Relaxed structures: R-3m Sb(0001) on P63/mmc MoS2(0001)

7 cells of Sb(0001) on 13 of MoS2(0001), with [5-4-10] along [7-5-20]; the film is strained by −0.1% and −0.1% in the plane and +0.1% along its normal. The learned potential PET-MAD placed the film on the substrate, for up to three pairs of terminations. DFT then relaxed up to 6 Å on each side of the interface, with the rest of the substrate held and the rest of the film rigid, and the same atoms of each slab alone.

The interface (Mo52S104Sb56), relaxed in r2SCAN+rVV10:
212
Lattice="-3.1748 10.9977 0 -7.9369 -8.2483 0 0 0 51.2" pbc="T T F"
S -7.938 -4.581 6.734
S -4.763 -4.581 6.734
S -9.526 -1.832 6.734
S -6.351 -1.832 6.734
S -3.176 -1.832 6.734
S -7.938 0.918 6.734
S -4.763 0.918 6.734
S -1.589 0.918 6.734
S -9.526 3.667 6.734
S -6.351 3.667 6.734
S -3.176 3.667 6.734
S -4.763 6.417 6.734
S -3.176 9.166 6.734
Mo -7.939 -6.415 8.289
Mo -6.352 -3.666 8.289
Mo -7.939 -0.916 8.289
Mo -4.764 -0.916 8.289
Mo -1.59 -0.916 8.289
Mo -9.527 1.833 8.289
Mo -6.352 1.833 8.289
Mo -3.177 1.833 8.289
Mo -7.939 4.583 8.289
Mo -4.764 4.583 8.289
Mo -1.59 4.583 8.289
Mo -6.352 7.332 8.289
Mo -3.177 7.332 8.289
S -7.939 -4.581 9.845
S -4.764 -4.58 9.845
S -9.526 -1.831 9.845
S -6.352 -1.831 9.845
S -3.177 -1.831 9.845
S -7.939 0.918 9.845
S -4.764 0.918 9.845
S -1.589 0.918 9.845
S -9.526 3.668 9.845
S -6.352 3.668 9.845
S -3.177 3.668 9.845
S -4.764 6.417 9.845
S -3.177 9.167 9.845
S -7.937 -6.415 12.895
S -6.349 -3.666 12.895
S -7.937 -0.917 12.895
S -4.762 -0.917 12.895
S -1.587 -0.917 12.895
S -9.524 1.833 12.895
S -6.349 1.833 12.895
S -3.175 1.833 12.895
S -7.937 4.582 12.895
S -4.762 4.582 12.895
S -1.587 4.582 12.895
S -6.349 7.332 12.895
S -3.175 7.332 12.895
Mo -7.937 -4.582 14.45
Mo -4.762 -4.582 14.45
Mo -9.524 -1.833 14.45
Mo -6.35 -1.833 14.45
Mo -3.175 -1.833 14.45
Mo -7.937 0.916 14.45
Mo -4.762 0.916 14.45
Mo -1.587 0.916 14.45
Mo -9.524 3.666 14.45
Mo -6.35 3.666 14.45
Mo -3.175 3.666 14.45
Mo -4.762 6.415 14.45
Mo -3.175 9.165 14.45
S -7.937 -6.415 16.006
S -6.349 -3.666 16.006
S -7.937 -0.917 16.006
S -4.762 -0.917 16.006
S -1.587 -0.917 16.006
S -9.524 1.833 16.006
S -6.349 1.833 16.006
S -3.175 1.833 16.006
S -7.937 4.582 16.006
S -4.762 4.582 16.006
S -1.587 4.582 16.006
S -6.349 7.332 16.006
S -3.175 7.332 16.006
S -7.937 -4.582 19.096
S -4.762 -4.582 19.096
S -9.524 -1.833 19.096
S -6.35 -1.833 19.096
S -3.175 -1.833 19.096
S -7.937 0.916 19.096
S -4.762 0.916 19.096
S -1.587 0.916 19.096
S -9.524 3.666 19.096
S -6.35 3.666 19.096
S -3.175 3.666 19.096
S -4.762 6.415 19.096
S -3.175 9.165 19.096
Mo -7.937 -6.415 20.652
Mo -6.349 -3.666 20.652
Mo -7.937 -0.917 20.652
Mo -4.762 -0.917 20.652
Mo -1.587 -0.917 20.652
Mo -9.524 1.833 20.652
Mo -6.349 1.833 20.652
Mo -3.175 1.833 20.652
Mo -7.937 4.582 20.652
Mo -4.762 4.582 20.652
Mo -1.587 4.582 20.652
Mo -6.349 7.332 20.652
Mo -3.175 7.332 20.652
S -7.937 -4.582 22.207
S -4.762 -4.582 22.207
S -9.524 -1.833 22.207
S -6.35 -1.833 22.207
S -3.175 -1.833 22.207
S -7.937 0.916 22.207
S -4.762 0.916 22.207
S -1.587 0.916 22.207
S -9.524 3.666 22.207
S -6.35 3.666 22.207
S -3.175 3.666 22.207
S -4.762 6.415 22.207
S -3.175 9.165 22.207
S -7.914 -6.401 25.214
S -4.777 -0.917 25.24
S -1.585 -0.931 25.196
S -9.507 1.826 25.239
S -3.187 1.849 25.213
S -6.338 -3.658 25.265
S -7.935 -0.918 25.276
S -6.358 1.841 25.26
S -7.921 4.588 25.26
S -4.766 4.585 25.262
S -1.579 4.593 25.256
S -6.349 7.316 25.251
S -3.168 7.312 25.254
Mo -1.582 0.916 26.731
Mo -7.929 -4.585 26.799
Mo -4.758 -4.582 26.822
Mo -9.521 -1.834 26.827
Mo -6.345 -1.83 26.824
Mo -3.171 -1.829 26.772
Mo -7.935 0.918 26.822
Mo -4.756 0.922 26.787
Mo -9.521 3.664 26.787
Mo -6.345 3.667 26.826
Mo -3.169 3.666 26.798
Mo -4.76 6.416 26.817
Mo -3.177 9.165 26.773
S -7.953 -6.44 28.314
S -4.735 -0.903 28.346
S -1.588 -0.893 28.291
S -9.548 1.836 28.346
S -3.143 1.816 28.314
S -6.35 -3.672 28.378
S -7.934 -0.913 28.391
S -6.333 1.828 28.374
S -7.949 4.575 28.375
S -4.747 4.579 28.378
S -1.58 4.564 28.367
S -6.343 7.357 28.362
S -3.181 7.352 28.364
Sb -7.538 -5.624 31.635
Sb -5.768 -1.741 31.629
Sb -8.222 1.792 31.625
Sb -3.966 2.214 31.635
Sb -6.424 5.723 31.61
Sb -2.104 6.126 31.626
Sb -1.426 -1.373 31.651
Sb -3.495 -2.794 33.14
Sb -1.664 1.156 33.109
Sb -8.456 4.284 33.138
Sb -4.16 4.7 33.146
Sb -7.791 -3.163 33.172
Sb -10.262 0.354 33.155
Sb -5.975 0.745 33.158
Sb -5.532 -4.219 35.43
Sb -8.027 -0.684 35.431
Sb -3.718 -0.291 35.429
Sb -10.523 2.852 35.429
Sb -6.213 3.244 35.43
Sb -1.905 3.634 35.43
Sb -4.399 7.171 35.431
Sb -7.572 -5.658 36.937
Sb -5.758 -1.73 36.937
Sb -1.449 -1.337 36.937
Sb -8.252 1.805 36.937
Sb -3.944 2.198 36.937
Sb -6.438 5.733 36.937
Sb -2.13 6.125 36.937
Sb -7.799 -3.17 39.203
Sb -3.49 -2.777 39.203
Sb -10.293 0.365 39.203
Sb -5.985 0.757 39.203
Sb -1.676 1.15 39.203
Sb -8.479 4.292 39.203
Sb -4.17 4.685 39.203
Sb -5.526 -4.214 40.694
Sb -8.02 -0.679 40.694
Sb -3.712 -0.286 40.694
Sb -10.515 2.856 40.694
Sb -6.206 3.249 40.694
Sb -1.898 3.641 40.694
Sb -4.392 7.176 40.694
Sb -7.569 -5.653 43.016
Sb -5.755 -1.726 43.016
Sb -1.446 -1.333 43.016
Sb -8.249 1.809 43.016
Sb -3.94 2.202 43.016
Sb -6.435 5.737 43.016
Sb -2.126 6.13 43.016
Sb -7.797 -3.166 44.52
Sb -3.489 -2.773 44.52
Sb -10.292 0.369 44.52
Sb -5.983 0.762 44.52
Sb -1.675 1.155 44.52
Sb -8.478 4.297 44.52
Sb -4.169 4.69 44.52

The strained slab of R-3m Sb(0001) alone (Sb56), relaxed in r2SCAN+rVV10:
56
Lattice="-3.1748 10.9977 0 -7.9369 -8.2483 0 0 0 25.92" pbc="T T F"
Sb -7.555 -5.663 6.497
Sb -5.742 -1.735 6.498
Sb -1.433 -1.344 6.498
Sb -8.237 1.798 6.5
Sb -3.928 2.193 6.499
Sb -6.422 5.726 6.499
Sb -2.113 6.119 6.501
Sb -7.782 -3.175 8.019
Sb -3.475 -2.784 8.018
Sb -10.277 0.359 8.019
Sb -5.968 0.752 8.019
Sb -1.659 1.145 8.017
Sb -8.464 4.287 8.019
Sb -4.154 4.68 8.02
Sb -5.525 -4.225 10.326
Sb -8.02 -0.69 10.326
Sb -3.711 -0.297 10.326
Sb -10.514 2.845 10.326
Sb -6.206 3.238 10.326
Sb -1.897 3.631 10.326
Sb -4.392 7.166 10.326
Sb -7.565 -5.663 11.833
Sb -5.751 -1.736 11.833
Sb -1.443 -1.343 11.833
Sb -8.246 1.799 11.833
Sb -3.937 2.192 11.833
Sb -6.432 5.727 11.833
Sb -2.123 6.12 11.833
Sb -7.792 -3.176 14.098
Sb -3.484 -2.783 14.098
Sb -10.287 0.359 14.098
Sb -5.978 0.752 14.098
Sb -1.669 1.145 14.098
Sb -8.473 4.287 14.098
Sb -4.164 4.68 14.098
Sb -5.52 -4.22 15.59
Sb -8.014 -0.685 15.59
Sb -3.705 -0.292 15.59
Sb -10.508 2.85 15.59
Sb -6.2 3.243 15.59
Sb -1.891 3.636 15.59
Sb -4.386 7.171 15.59
Sb -7.562 -5.659 17.912
Sb -5.748 -1.731 17.912
Sb -1.439 -1.338 17.912
Sb -8.242 1.804 17.912
Sb -3.934 2.197 17.912
Sb -6.428 5.732 17.912
Sb -2.12 6.124 17.912
Sb -7.791 -3.171 19.416
Sb -3.482 -2.778 19.416
Sb -10.285 0.364 19.416
Sb -5.977 0.757 19.416
Sb -1.668 1.149 19.416
Sb -8.471 4.292 19.416
Sb -4.163 4.684 19.416
